Relaxed point defects in MgBeS2 (I-42d)

Each is one defect in a periodic cell, named by the atoms that it adds and removes. Nearby atoms may have rearranged, and its site needn't be the most stable one. Unless it was free, the lattice is the bulk crystal's, which may come from another functional.

S in place of one Mg atom (Be12Mg11S25, charge -3, atomic moments summing to 0.7 μB), relaxed in r2SCAN:
48
Lattice="2.6804 -8.0412 -5.0523 2.6804 8.0412 -5.0523 8.0412 -2.6804 5.0523" pbc="T T T"
Be 7.672 -0.097 -7.983
S 6.667 -1.109 -6.445
S 3.976 -4.363 -6.326
S 3.986 1.001 -6.324
Mg 8.205 -2.523 -5.269
Be 5.573 -5.098 -5.134
Be 5.289 -0.133 -5.082
Mg 8.087 2.574 -5.059
Mg 2.745 -2.702 -5.044
S 3.308 -7.544 -4.171
S 6.667 -3.71 -3.915
S 4.285 3.931 -3.901
S 11.522 -4.197 -3.779
S 9.691 -1.371 -3.754
S 4.239 -1.334 -3.755
S 6.424 1.259 -3.828
Mg 3.103 6.083 -3.661
S 5.281 -6.157 -3.328
Mg 2.858 -5.623 -2.635
Be 5.375 -2.625 -2.618
Mg 8.012 -0.088 -2.559
Be 5.28 2.605 -2.608
Mg 7.866 -5.393 -2.526
Be 10.665 -2.807 -2.518
Be 10.757 2.531 -2.49
S 9.364 -9.176 -1.364
Mg 1.393 0.68 -1.435
S 3.886 1.587 -1.366
S 6.654 3.705 -1.389
S 4.11 -3.86 -1.323
S 9.322 1.477 -1.251
S 9.302 -3.833 -1.218
S 1.288 -1.802 -1.22
S 6.663 -1.615 -1.22
S 6.922 -7.001 -0.986
Be 2.735 -2.838 -0.163
Mg 5.172 -0.025 -0.108
Be 8.002 -2.749 0.049
Mg 10.685 -0.133 0.037
Be 7.898 2.601 -0.026
Be 8.238 -8.09 0.089
S 3.683 -1.447 1.183
S 6.742 1.297 1.187
S 6.958 -4.116 1.308
S 9.014 -1.359 1.283
S 9.293 -6.804 1.367
Mg 5.382 -2.716 2.495
Be 7.885 0.04 2.463

S in place of one Be atom (Be11Mg12S25, charge +4), loosely relaxed in r2SCAN:
48
Lattice="2.6804 -8.0412 -5.0523 2.6804 8.0412 -5.0523 8.0412 -2.6804 5.0523" pbc="T T T"
Mg 5.323 -2.824 -7.861
S 7.379 -1.41 -7.12
S 4.247 0.913 -6.388
S 4.05 -4.186 -6.338
Be 5.356 -5.214 -5.073
Mg 8.168 -2.696 -5.075
Be 5.234 5.231 -5.09
Mg 13.364 -2.636 -5.01
S 4.534 0.64 -4.357
S 4.291 -6.577 -3.853
S 4.266 3.794 -3.922
S 11.761 -4.029 -3.836
S 6.45 -3.854 -3.818
S 9.675 -1.318 -3.768
S 4.174 -1.279 -3.72
S 6.425 1.285 -3.677
Be 10.544 -2.858 -2.66
Mg 2.777 -5.216 -2.585
Mg 8.021 -5.249 -2.553
Be 5.423 -7.594 -2.537
Be 10.685 2.664 -2.506
Mg 8.04 -0.197 -2.399
Be 5.298 2.71 -2.409
Mg 8.139 5.284 -2.374
Be 5.519 -2.746 -2.345
Mg 2.472 0.061 -2.321
S 9.289 1.566 -1.328
S 6.699 3.695 -1.256
S 9.394 -9.075 -1.249
S 6.739 -6.843 -1.22
S 4.037 -3.696 -1.247
S 9.317 -3.676 -1.241
S 1.248 -1.648 -1.165
S 3.978 1.612 -1.186
S 6.587 -1.562 -1.067
Mg 10.593 -5.381 -0.139
Mg 10.617 -0.057 -0.147
Be 8.094 -8.012 0.012
Mg 5.4 -5.265 0.011
Be 8 2.617 -0.003
Be 8.007 -2.648 0.105
Mg 5.337 0.135 0.13
S 9.125 -6.681 1.3
S 6.972 -4.019 1.315
S 9.115 -1.306 1.275
S 6.948 1.389 1.345
S 3.511 -1.591 1.501
Be 8.053 0.046 2.552

S in place of one Be atom (Be11Mg12S25, charge -2), loosely relaxed in r2SCAN:
48
Lattice="2.6804 -8.0412 -5.0523 2.6804 8.0412 -5.0523 8.0412 -2.6804 5.0523" pbc="T T T"
Mg 5.345 0.058 -10.041
Mg 5.383 -2.574 -7.6
S 3.881 1.307 -6.609
S 6.781 -1.033 -6.491
S 4.007 -4.176 -6.344
Mg 7.959 -2.554 -5.151
Be 5.341 -5.303 -5.096
Mg 2.75 2.657 -5.039
Be 5.385 5.354 -5.017
Mg 8.112 2.521 -4.851
S 4.054 -0.516 -4.628
S 9.551 -1.252 -3.899
S 4.31 -6.627 -3.832
S 6.475 -3.999 -3.835
S 11.753 -3.966 -3.795
S 4.294 4.039 -3.761
S 6.537 1.376 -3.564
S 3.961 -1.976 -3.077
Be 5.403 -8.05 -2.596
Mg 8.042 -5.343 -2.605
Mg 2.722 -5.237 -2.583
Be 10.632 -2.544 -2.623
Mg 2.695 0.034 -2.591
Be 5.457 2.727 -2.496
Mg 8.082 0.021 -2.449
Be 5.519 -2.935 -2.284
S 9.281 -3.698 -1.38
S 9.391 -9.077 -1.261
S 6.732 -6.909 -1.321
S 4 1.667 -1.291
S 6.757 -1.625 -1.206
S 1.316 -1.546 -1.173
S 9.433 1.628 -1.2
S 6.715 3.865 -1.211
S 4.102 -3.952 -1.027
Mg 10.726 -5.168 -0.07
Mg 5.366 0.043 -0.13
Be 8.032 -7.968 -0.029
Be 8.071 -2.668 0.032
Be 8.057 2.734 -0.016
S 9.119 -6.599 1.19
S 3.846 -1.297 1.18
S 6.95 1.356 1.207
S 7 -3.994 1.322
S 9.104 -1.28 1.285
Mg 5.37 -2.635 2.518
Be 8.033 0.058 2.516
Be 8.083 -5.328 2.576

S in place of one Be atom (Be11Mg12S25, charge -4), loosely relaxed in r2SCAN:
48
Lattice="2.6804 -8.0412 -5.0523 2.6804 8.0412 -5.0523 8.0412 -2.6804 5.0523" pbc="T T T"
Mg 5.324 0.142 -9.866
Mg 5.451 -2.7 -7.703
S 4.032 1.563 -7.18
S 6.687 -1.066 -6.508
S 4.043 -4.214 -6.38
Mg 7.938 -2.602 -5.213
Mg 2.937 2.377 -5.152
Be 5.402 -5.318 -5.082
Be 5.423 5.269 -4.935
Mg 8.236 2.485 -4.767
S 4.077 0.453 -4.332
S 9.48 -1.253 -3.968
S 4.341 -6.538 -3.792
S 6.495 -3.984 -3.795
S 4.318 3.914 -3.788
S 11.788 -4.026 -3.744
S 6.852 1.43 -3.292
S 3.728 -2.372 -3.24
Be 4.882 1.865 -3.168
Mg 2.843 -4.736 -2.797
Be 10.732 -2.434 -2.779
Be 5.334 -8.024 -2.582
Mg 2.668 -0.13 -2.573
Mg 8.09 -5.247 -2.541
Be 10.748 2.72 -2.427
Mg 8.018 5.386 -2.423
Be 5.363 -2.968 -2.275
Mg 8.2 -0.107 -2.293
S 6.71 -6.892 -1.38
S 9.386 -3.539 -1.339
S 9.385 -9.064 -1.202
S 6.658 -1.643 -1.187
S 3.945 1.553 -1.222
S 1.306 -1.563 -1.06
S 9.547 1.545 -1.096
S 6.795 3.892 -1.087
S 4.184 -4.011 -0.844
Mg 10.752 -5.166 -0.236
Be 7.968 -7.948 -0.052
Mg 5.365 0.056 -0.034
Be 8.093 2.737 -0.01
Be 8.014 -2.617 0.103
S 8.952 -6.442 1.001
S 3.825 -1.307 1.265
S 9.019 -1.267 1.312
S 6.944 1.389 1.274
S 6.998 -3.936 1.407
Be 8 0.038 2.53

S in place of one Be atom (Be11Mg12S25, charge +3, atomic moments summing to 0.7 μB), loosely relaxed in r2SCAN:
48
Lattice="2.6804 -8.0412 -5.0523 2.6804 8.0412 -5.0523 8.0412 -2.6804 5.0523" pbc="T T T"
Mg 5.315 -2.81 -7.899
S 7.421 -1.381 -7.191
S 3.957 1.208 -6.705
S 4.061 -4.15 -6.332
Be 5.387 -5.191 -5.077
Mg 8.139 -2.714 -5.135
Be 5.235 5.182 -5.097
Mg 13.36 -2.638 -4.988
Mg 8.04 2.719 -4.97
S 4.764 0.329 -4.519
S 4.309 -6.562 -3.887
S 11.741 -4.027 -3.851
S 9.59 -1.293 -3.862
S 4.27 3.786 -3.88
S 6.469 -3.848 -3.814
S 6.427 1.244 -3.596
S 4.109 -1.421 -3.473
Mg 2.75 -5.196 -2.674
Be 10.62 -2.718 -2.66
Be 5.377 -7.523 -2.5
Mg 8.064 -5.196 -2.535
Be 10.684 2.653 -2.474
Be 5.453 -2.721 -2.372
Mg 8.061 -0.197 -2.357
Be 5.298 2.67 -2.419
Mg 8.146 5.284 -2.361
Mg 2.505 0.084 -2.309
S 9.341 1.527 -1.259
S 6.715 3.672 -1.272
S 9.384 -9.063 -1.226
S 6.74 -6.797 -1.242
S 4.03 -3.779 -1.228
S 9.368 -3.629 -1.232
S 3.992 1.626 -1.165
S 1.257 -1.647 -1.145
S 6.583 -1.585 -1.048
Mg 10.647 -5.318 -0.09
Mg 10.665 -0.14 -0.064
Be 8.056 -7.987 0.002
Be 8.017 2.601 0.003
Be 8.009 -2.661 0.118
Mg 5.313 0.109 0.155
S 9.099 -6.628 1.247
S 6.959 -4.038 1.334
S 9.084 -1.318 1.333
S 3.558 -1.626 1.445
S 6.937 1.385 1.352
Be 8.045 0.06 2.575

S in place of one Be atom (Be11Mg12S25, charge -1, atomic moments summing to 0.6 μB), loosely relaxed in r2SCAN:
48
Lattice="2.6804 -8.0412 -5.0523 2.6804 8.0412 -5.0523 8.0412 -2.6804 5.0523" pbc="T T T"
Mg 5.341 0.038 -10.043
Mg 5.389 -2.601 -7.627
S 3.864 1.342 -6.634
S 6.779 -1.071 -6.49
S 4.04 -4.177 -6.305
Mg 7.973 -2.612 -5.179
Be 5.374 -5.301 -5.048
Mg 2.749 -2.544 -5.041
Be 5.366 5.346 -5.033
Mg 8.051 2.528 -4.921
S 4.216 -0.161 -4.685
S 9.558 -1.299 -3.908
S 4.324 -6.659 -3.833
S 6.497 -3.994 -3.777
S 11.752 -3.992 -3.81
S 4.271 4.01 -3.799
S 6.423 1.312 -3.643
S 4.06 -1.7 -3.148
Be 5.41 -8.076 -2.59
Mg 2.752 -5.262 -2.617
Be 10.644 -2.581 -2.64
Mg 8.082 -5.325 -2.511
Mg 8.04 -0.042 -2.508
Mg 2.63 0.095 -2.456
Be 5.38 2.712 -2.514
Be 10.737 2.688 -2.497
Be 5.496 -2.891 -2.301
S 9.396 -9.086 -1.254
S 6.728 -6.927 -1.303
S 9.397 -3.692 -1.264
S 9.365 1.597 -1.265
S 6.711 3.813 -1.273
S 1.291 -1.582 -1.185
S 6.762 -1.634 -1.185
S 4.02 1.675 -1.242
S 4.075 -3.907 -1.102
Mg 5.378 0.036 -0.069
Be 8.042 -7.99 -0.028
Mg 10.722 -0.005 -0.006
Be 8.033 2.708 -0.032
Be 8.072 -2.676 0.067
S 9.141 -6.617 1.206
S 3.833 -1.326 1.181
S 6.951 1.371 1.246
S 6.973 -4.031 1.293
S 9.093 -1.28 1.313
Mg 5.38 -2.646 2.512
Be 8.03 0.071 2.55

S in place of one Be atom (Be11Mg12S25, charge -3, atomic moments summing to 0.6 μB), relaxed in r2SCAN:
48
Lattice="2.6804 -8.0412 -5.0523 2.6804 8.0412 -5.0523 8.0412 -2.6804 5.0523" pbc="T T T"
Mg 5.374 0.054 -10.03
Mg 5.455 -2.632 -7.579
S 3.884 1.616 -6.884
S 4.041 -4.273 -6.407
S 6.721 -1.012 -6.417
Be 5.373 -5.383 -5.118
Mg 7.947 -2.586 -5.142
Mg 2.768 2.6 -4.957
Be 5.422 5.322 -4.97
Mg 8.181 2.48 -4.82
S 4.167 0.634 -4.521
S 9.526 -1.273 -3.887
S 4.288 -6.597 -3.806
S 6.472 -4.049 -3.824
S 11.84 -3.965 -3.698
S 4.333 4.017 -3.733
S 3.864 -2.184 -3.393
S 6.865 1.468 -3.25
Be 4.929 2.006 -3.198
Mg 2.867 -4.84 -2.745
Be 10.715 -2.492 -2.665
Mg 2.688 -0.124 -2.716
Be 5.351 -8.043 -2.564
Mg 8.079 -5.281 -2.565
Mg 8 5.351 -2.464
Be 10.747 2.704 -2.431
Be 5.365 -2.962 -2.338
Mg 8.223 -0.079 -2.26
S 6.731 -6.91 -1.354
S 9.402 -3.629 -1.306
S 3.929 1.508 -1.316
S 9.371 -9.1 -1.225
S 6.679 -1.673 -1.228
S 1.363 -1.58 -1.162
S 9.508 1.633 -1.067
S 6.789 3.918 -1.045
S 4.155 -3.972 -0.905
Mg 10.671 -5.359 -0.214
Mg 5.383 0.049 -0.092
Be 7.972 -8.006 -0.041
Be 8.089 2.799 0.043
Be 8.001 -2.672 0.063
S 8.992 -6.573 1.102
S 3.833 -1.289 1.239
S 8.993 -1.312 1.293
S 6.95 1.377 1.26
S 6.996 -3.991 1.368
Be 7.977 0.007 2.517

Mg in place of one S atom (Be12Mg13S23, charge +2), relaxed in r2SCAN:
48
Lattice="2.6804 -8.0412 -5.0523 2.6804 8.0412 -5.0523 8.0412 -2.6804 5.0523" pbc="T T T"
Mg 5.338 -2.591 -7.746
Be 8.256 -0.552 -7.074
S 3.956 -4.139 -6.458
S 4.046 1.05 -6.321
S 6.652 -1.262 -6.156
Be 5.548 -4.864 -5.544
Be 5.276 5.332 -5.082
Mg 2.684 -7.876 -4.964
Be 5.312 -0.009 -4.986
Mg 7.94 2.703 -4.99
Mg 8.077 -2.788 -4.874
S 11.764 -3.943 -3.857
Mg 5.284 -6.709 -3.754
S 6.324 -4.161 -3.766
S 4.222 -1.339 -3.752
S 9.642 -1.302 -3.782
S 4.259 4.005 -3.794
S 6.399 1.313 -3.74
Mg 2.659 -5.443 -2.637
Mg 2.569 -0.009 -2.569
Mg 8.105 -5.397 -2.482
Be 5.248 -2.686 -2.499
Be 10.725 -2.665 -2.53
Mg 8.035 0.005 -2.5
Be 5.368 2.706 -2.548
Be 10.69 2.709 -2.505
S 9.369 -9.054 -1.287
S 6.583 -6.958 -1.296
S 3.938 -3.802 -1.285
S 9.352 -3.738 -1.293
S 6.662 -1.646 -1.314
S 9.373 1.614 -1.263
S 6.662 3.783 -1.272
S 1.28 -1.532 -1.195
S 3.917 1.586 -1.226
Mg 5.417 -0.032 -0.05
Be 8.073 -8.029 0.033
Mg 10.687 -5.306 -0.002
Be 7.999 -2.689 -0.023
Mg 10.725 -0.012 -0.049
Be 8.039 2.705 -0.043
S 6.933 -4.029 1.241
S 9.083 -1.322 1.206
S 6.93 1.358 1.205
S 9.112 -6.669 1.252
S 3.702 -1.286 1.284
Be 8.008 0.009 2.435
Mg 5.405 -2.693 2.556

Mg in place of one S atom (Be12Mg13S23, charge +4), loosely relaxed in r2SCAN:
48
Lattice="2.6804 -8.0412 -5.0523 2.6804 8.0412 -5.0523 8.0412 -2.6804 5.0523" pbc="T T T"
Mg 5.309 -2.64 -7.69
Mg 5.019 3.001 -7.29
Be 8.215 -0.467 -7.114
S 3.89 -4.204 -6.399
S 4.071 1.087 -6.297
S 6.635 -1.211 -6.197
Be 5.507 -4.917 -5.535
Be 5.25 5.381 -5.07
Be 10.723 -0.057 -5.017
Be 5.343 0.015 -4.964
Mg 8.031 -2.769 -4.905
Mg 2.745 -2.653 -4.931
Mg 7.935 2.702 -4.949
Mg 6.687 -6.711 -3.814
S 6.321 -4.233 -3.762
S 11.645 -4.075 -3.761
S 9.653 -1.357 -3.793
S 4.246 4.028 -3.82
S 4.295 -1.315 -3.682
S 6.412 1.313 -3.704
Mg 2.522 -0.005 -2.626
Mg 8.115 0.004 -2.56
Be 5.37 2.743 -2.579
Be 5.301 -2.71 -2.503
Be 10.749 -2.631 -2.496
Be 10.617 2.68 -2.541
Mg 8.254 -5.235 -2.185
S 6.843 -1.775 -1.434
S 9.288 -9.1 -1.3
S 6.589 -6.923 -1.283
S 1.296 -1.609 -1.301
S 3.899 1.582 -1.289
S 6.63 3.82 -1.3
S 4.005 -3.709 -1.192
S 9.319 1.62 -1.225
S 9.529 -3.658 -1.086
Mg 5.523 -0.147 -0.468
Mg 10.254 5.021 -0.369
Mg 10.647 -0.017 0.011
Be 7.895 2.68 -0.035
Be 8.037 -2.688 0.05
S 9.03 -6.646 1.194
S 3.639 -1.142 1.196
S 6.667 1.324 1.202
S 6.893 -3.987 1.276
S 9.007 -1.273 1.257
Mg 5.247 -2.619 2.418
Be 7.893 -0.008 2.462

Mg in place of one S atom (Be12Mg13S23, charge -2), loosely relaxed in r2SCAN:
48
Lattice="2.6804 -8.0412 -5.0523 2.6804 8.0412 -5.0523 8.0412 -2.6804 5.0523" pbc="T T T"
Mg 5.336 -2.694 -7.668
Mg 5.711 2.248 -7.565
S 4.1 -4.321 -6.314
S 3.909 0.98 -6.324
S 6.602 -1.182 -6.227
Be 7.352 0.72 -6.021
Be 5.689 -5.409 -5.053
Mg 8.116 -2.68 -5.097
Be 5.187 -0.089 -5.076
Mg 2.699 -7.804 -4.864
Be 10.846 -0.03 -4.911
S 6.534 1.281 -3.968
S 11.761 -4.065 -3.854
S 4.271 4.059 -3.948
S 6.483 -3.831 -3.803
S 9.681 -1.41 -3.767
S 4.145 -1.308 -3.782
Mg 5.224 -7.296 -3.403
Be 5.42 2.757 -2.758
Mg 7.772 -5.551 -2.692
Be 5.326 -2.56 -2.558
Mg 8.049 -0.036 -2.59
Be 10.656 -2.83 -2.519
Mg 2.592 0.074 -2.52
S 4.144 1.683 -1.549
S 3.92 -3.629 -1.43
S 6.727 3.791 -1.398
S 9.366 -9.084 -1.328
S 9.267 -3.92 -1.321
S 1.214 -1.486 -1.284
S 6.658 -1.51 -1.259
S 9.355 1.589 -1.338
S 6.736 -7.013 -0.973
Mg 5.326 -5.12 -0.233
Be 2.633 -2.592 -0.164
Be 8.013 -2.697 -0.08
Mg 10.713 -0.012 -0.098
Be 8.026 2.676 -0.069
Mg 10.685 -5.467 -0.007
Mg 5.228 0.155 0.008
S 3.736 -1.393 1.124
S 6.941 -4.009 1.206
S 9.091 -1.313 1.18
S 6.965 1.371 1.226
S 9.244 -6.799 1.414
Mg 5.375 -2.6 2.43
Be 8.06 -5.37 2.48
Be 8.06 0.032 2.503

Mg in place of one S atom (Be12Mg13S23, charge -4), relaxed in r2SCAN:
48
Lattice="2.6804 -8.0412 -5.0523 2.6804 8.0412 -5.0523 8.0412 -2.6804 5.0523" pbc="T T T"
Mg 5.569 2.296 -7.613
Mg 5.61 -2.639 -7.463
S 3.927 -4.187 -6.34
S 6.708 -0.738 -6.335
S 3.876 1.004 -6.287
Be 5.977 -4.362 -5.74
Mg 7.84 -2.705 -5.365
Be 5.274 5.315 -5.12
Mg 2.864 -7.935 -4.995
Be 5.273 0.058 -5.009
Be 10.822 -0.19 -4.875
Mg 5.052 -6.341 -4.33
S 4.26 3.961 -3.943
S 11.902 -4.093 -3.77
S 9.557 -1.532 -3.792
S 6.452 1.373 -3.799
S 6.386 -3.887 -3.691
S 4.138 -1.215 -3.665
Mg 7.746 -5.601 -2.641
Mg 7.943 -0.122 -2.578
Be 10.673 2.471 -2.55
Be 5.465 2.849 -2.597
Be 10.656 -2.858 -2.528
Be 5.267 -2.575 -2.457
Be 5.617 -7.732 -2.382
Mg 2.48 0.158 -2.061
S 4.142 1.881 -1.39
S 9.348 -9.21 -1.286
S 9.253 -3.904 -1.29
S 3.953 -3.746 -1.297
S 1.176 -1.767 -1.312
S 9.292 1.448 -1.288
S 6.846 3.756 -1.244
S 6.559 -1.513 -1.12
S 6.898 -7.048 -0.925
Mg 5.293 -5.43 -0.204
Be 7.971 -2.738 -0.01
Mg 10.65 -0.075 0.018
Be 8.087 2.621 0.036
Mg 10.645 -5.378 0.117
Mg 4.964 0.164 0.235
S 6.925 -4.16 1.197
S 9.064 -1.403 1.302
S 6.928 1.316 1.27
S 9.198 -6.889 1.406
S 3.68 -1.561 1.387
Mg 5.431 -2.765 2.475
Be 7.989 -0.025 2.553

Mg in place of one S atom (Be12Mg13S23, charge +3, atomic moments summing to 0.3 μB), loosely relaxed in r2SCAN:
48
Lattice="2.6804 -8.0412 -5.0523 2.6804 8.0412 -5.0523 8.0412 -2.6804 5.0523" pbc="T T T"
Mg 5.326 -2.604 -7.73
Mg 5.214 2.777 -7.539
Be 8.263 -0.575 -7.028
S 3.944 -4.166 -6.439
S 4.067 1.057 -6.335
S 6.641 -1.267 -6.15
Be 5.573 -4.837 -5.574
Be 5.26 5.34 -5.061
Be 5.323 -0.002 -4.975
Be 10.745 -0.002 -5.024
Mg 7.937 2.702 -4.97
Mg 8.064 -2.796 -4.853
Mg 5.622 -6.747 -3.799
S 6.301 -4.205 -3.755
S 11.74 -3.971 -3.835
S 4.235 -1.339 -3.751
S 9.644 -1.303 -3.794
S 4.248 4.002 -3.788
S 6.396 1.315 -3.726
Mg 2.571 -0.015 -2.586
Be 5.381 2.719 -2.552
Be 5.252 -2.677 -2.499
Be 10.725 -2.648 -2.535
Mg 8.05 0.008 -2.511
Be 10.66 2.711 -2.523
Mg 8.046 5.356 -2.514
Mg 8.15 -5.38 -2.444
S 9.354 -9.053 -1.296
S 6.56 -6.942 -1.318
S 9.376 -3.715 -1.279
S 6.694 -1.666 -1.344
S 9.372 1.613 -1.263
S 6.65 3.786 -1.265
S 3.958 -3.759 -1.241
S 1.291 -1.556 -1.226
S 3.9 1.563 -1.197
Mg 5.47 -0.063 -0.09
Mg 10.596 5.378 -0.064
Mg 10.706 -5.292 -0.008
Be 8.006 -2.688 -0.021
Mg 10.706 -0.022 -0.038
Be 8.023 2.69 -0.046
S 9.082 -6.638 1.213
S 6.918 -4.008 1.245
S 9.077 -1.326 1.212
S 6.916 1.35 1.206
S 3.671 -1.238 1.283
Be 8.006 0.004 2.425

Mg in place of one S atom (Be12Mg13S23, charge +1, atomic moments summing to 0.4 μB), relaxed in r2SCAN:
48
Lattice="2.6804 -8.0412 -5.0523 2.6804 8.0412 -5.0523 8.0412 -2.6804 5.0523" pbc="T T T"
Mg 5.35 -2.614 -7.696
Be 8.615 -0.821 -6.884
S 3.976 -4.171 -6.41
S 6.658 -1.12 -6.298
S 4.038 1.092 -6.345
Be 5.443 -5.043 -5.353
Mg 8.111 -2.691 -5.058
Be 5.287 5.347 -5.121
Be 5.334 0.016 -5.048
Be 10.714 0.011 -5.042
Mg 7.958 2.737 -5.008
S 6.395 -4.067 -3.808
S 11.761 -3.968 -3.834
S 4.245 -1.324 -3.797
S 6.412 1.323 -3.78
S 4.274 4.026 -3.809
S 9.638 -1.299 -3.749
Mg 5.139 -7.05 -3.465
Mg 2.642 -5.398 -2.689
Mg 2.6 -0.007 -2.574
Be 5.347 2.677 -2.555
Mg 8.085 -5.342 -2.531
Be 5.293 -2.677 -2.547
Be 10.708 -2.657 -2.517
Mg 8.029 0.011 -2.512
Be 10.653 2.736 -2.522
Mg 7.93 5.429 -2.41
S 9.381 -9.042 -1.274
S 6.623 -6.924 -1.302
S 3.949 -3.788 -1.332
S 9.34 -3.729 -1.266
S 6.664 -1.618 -1.312
S 3.928 1.594 -1.265
S 9.374 1.608 -1.263
S 6.663 3.683 -1.268
S 1.27 -1.533 -1.234
Mg 5.409 0.013 -0.076
Mg 10.684 -10.589 0.044
Mg 10.683 -5.309 -0.01
Be 7.977 -2.669 0.002
Mg 10.727 0.001 -0.042
Be 8.035 2.673 -0.025
S 9.077 -6.637 1.239
S 9.092 -1.314 1.221
S 3.696 -1.236 1.173
S 6.937 1.349 1.235
S 6.865 -3.955 1.293
Be 8.022 0.014 2.472

Mg in place of one S atom (Be12Mg13S23, charge -1, atomic moments summing to 0.3 μB), loosely relaxed in r2SCAN:
48
Lattice="2.6804 -8.0412 -5.0523 2.6804 8.0412 -5.0523 8.0412 -2.6804 5.0523" pbc="T T T"
Mg 5.346 -2.643 -7.698
Mg 5.677 2.313 -7.5
S 4.061 -4.276 -6.393
S 3.916 0.998 -6.312
S 6.621 -1.195 -6.202
Be 7.317 0.735 -6.002
Be 5.441 -5.413 -5.193
Be 5.189 -0.101 -5.075
Mg 2.668 -2.792 -5.028
Mg 8.054 -2.759 -5.035
Be 10.824 -0.019 -4.953
Mg 2.711 -7.806 -4.927
S 6.537 1.283 -3.962
S 11.757 -4.031 -3.876
S 4.293 4.077 -3.92
S 6.416 -4.058 -3.798
S 9.664 -1.409 -3.805
S 4.181 -1.337 -3.771
Mg 5.131 -7.304 -3.372
Be 5.396 2.758 -2.707
Be 5.331 -2.649 -2.58
Mg 8.088 -0.021 -2.605
Mg 7.964 -5.445 -2.531
Be 10.684 -2.782 -2.538
Mg 2.596 0.055 -2.529
S 4.107 1.657 -1.481
S 3.925 -3.621 -1.385
S 6.731 -1.6 -1.351
S 6.708 3.791 -1.387
S 9.376 -9.067 -1.322
S 9.346 -3.871 -1.273
S 1.229 -1.492 -1.27
S 9.356 1.599 -1.321
S 6.725 -6.987 -1.065
Mg 5.341 -5.109 -0.193
Mg 5.354 0.025 -0.15
Be 8.04 -2.697 -0.054
Be 2.658 -2.556 -0.126
Mg 10.723 0.013 -0.077
Be 8.009 2.691 -0.076
S 3.782 -1.296 1.118
S 6.953 -3.996 1.23
S 9.094 -1.303 1.184
S 6.905 1.355 1.189
S 9.23 -6.808 1.401
Be 8.061 -5.37 2.5
Mg 5.359 -2.588 2.46
Be 8.029 0.036 2.464

Mg in place of one S atom (Be12Mg13S23, charge -3, atomic moments summing to 0.3 μB), relaxed in r2SCAN:
48
Lattice="2.6804 -8.0412 -5.0523 2.6804 8.0412 -5.0523 8.0412 -2.6804 5.0523" pbc="T T T"
Mg 5.44 2.359 -7.668
Mg 5.585 -2.639 -7.468
S 6.724 -0.701 -6.442
S 3.926 -4.221 -6.338
S 3.863 1.019 -6.294
Be 5.974 -4.367 -5.766
Mg 7.8 -2.682 -5.376
Be 5.307 0.067 -5.068
Mg 8.002 2.633 -5.114
Be 5.306 5.268 -5.106
Mg 2.827 -7.895 -4.889
Be 10.777 -0.137 -4.876
Mg 5.052 -6.254 -4.253
S 4.251 3.951 -3.924
S 11.873 -4.083 -3.761
S 9.535 -1.508 -3.804
S 6.421 1.356 -3.78
S 6.381 -3.946 -3.695
S 4.185 -1.272 -3.725
Mg 7.812 -5.568 -2.598
Mg 7.955 -0.101 -2.56
Be 5.75 -7.887 -2.52
Be 10.635 -2.832 -2.535
Be 5.28 -2.631 -2.465
Be 10.695 2.556 -2.502
Be 5.387 2.805 -2.544
Mg 8.114 5.259 -2.492
Mg 2.544 0.072 -2.297
S 9.252 -3.888 -1.284
S 3.966 -3.827 -1.3
S 9.305 1.498 -1.278
S 4.052 1.76 -1.339
S 9.345 -9.191 -1.246
S 1.243 -1.689 -1.241
S 6.782 3.733 -1.224
S 6.562 -1.531 -1.144
S 6.844 -7.035 -0.967
Be 7.965 -2.728 -0.018
Mg 10.64 -0.053 0.007
Be 8.075 2.642 0.043
Mg 10.647 -5.39 0.073
Mg 5.063 0.133 0.24
S 6.949 -4.116 1.25
S 3.758 -1.583 1.346
S 9.051 -1.389 1.286
S 6.943 1.317 1.286
S 9.157 -6.815 1.401
Be 7.984 -0.038 2.569

Mg in place of one S atom (Be12Mg13S23, charge -5, atomic moments summing to 0.2 μB), loosely relaxed in r2SCAN:
48
Lattice="2.6804 -8.0412 -5.0523 2.6804 8.0412 -5.0523 8.0412 -2.6804 5.0523" pbc="T T T"
Mg 5.624 2.271 -7.576
Mg 5.609 -2.648 -7.448
S 3.911 -4.198 -6.33
S 6.698 -0.745 -6.314
S 3.875 1.004 -6.292
Be 5.964 -4.365 -5.733
Mg 7.843 -2.714 -5.378
Be 5.264 0.061 -5.01
Mg 2.84 -7.915 -4.928
Be 10.875 -0.214 -4.86
Mg 5.071 -6.335 -4.319
S 4.275 3.996 -3.964
S 11.886 -4.133 -3.761
S 9.577 -1.552 -3.795
S 6.464 1.381 -3.814
S 6.377 -3.862 -3.684
S 4.136 -1.209 -3.691
Mg 7.705 -5.651 -2.676
Mg 7.953 -0.126 -2.605
Be 10.652 2.489 -2.56
Be 5.503 2.862 -2.638
Be 10.66 -2.88 -2.521
Be 5.251 -2.532 -2.445
Be 5.615 -7.669 -2.332
Mg 2.548 0.131 -2.013
S 4.164 1.937 -1.43
S 9.369 -9.236 -1.295
S 9.245 -3.926 -1.298
S 3.929 -3.636 -1.278
S 1.105 -1.721 -1.305
S 9.295 1.426 -1.286
S 6.862 3.752 -1.251
S 6.588 -1.508 -1.123
S 6.943 -7.064 -0.885
Mg 5.234 -5.464 -0.353
Be 2.593 -2.616 -0.061
Be 7.973 -2.759 -0.015
Mg 10.667 -0.083 0.04
Be 8.075 2.588 0.036
Mg 10.639 -5.382 0.121
Mg 4.877 0.152 0.194
S 6.893 -4.187 1.15
S 6.917 1.27 1.248
S 9.09 -1.431 1.318
S 9.22 -6.893 1.442
S 3.66 -1.539 1.482
Mg 5.439 -2.777 2.455
Be 7.992 -0.047 2.538
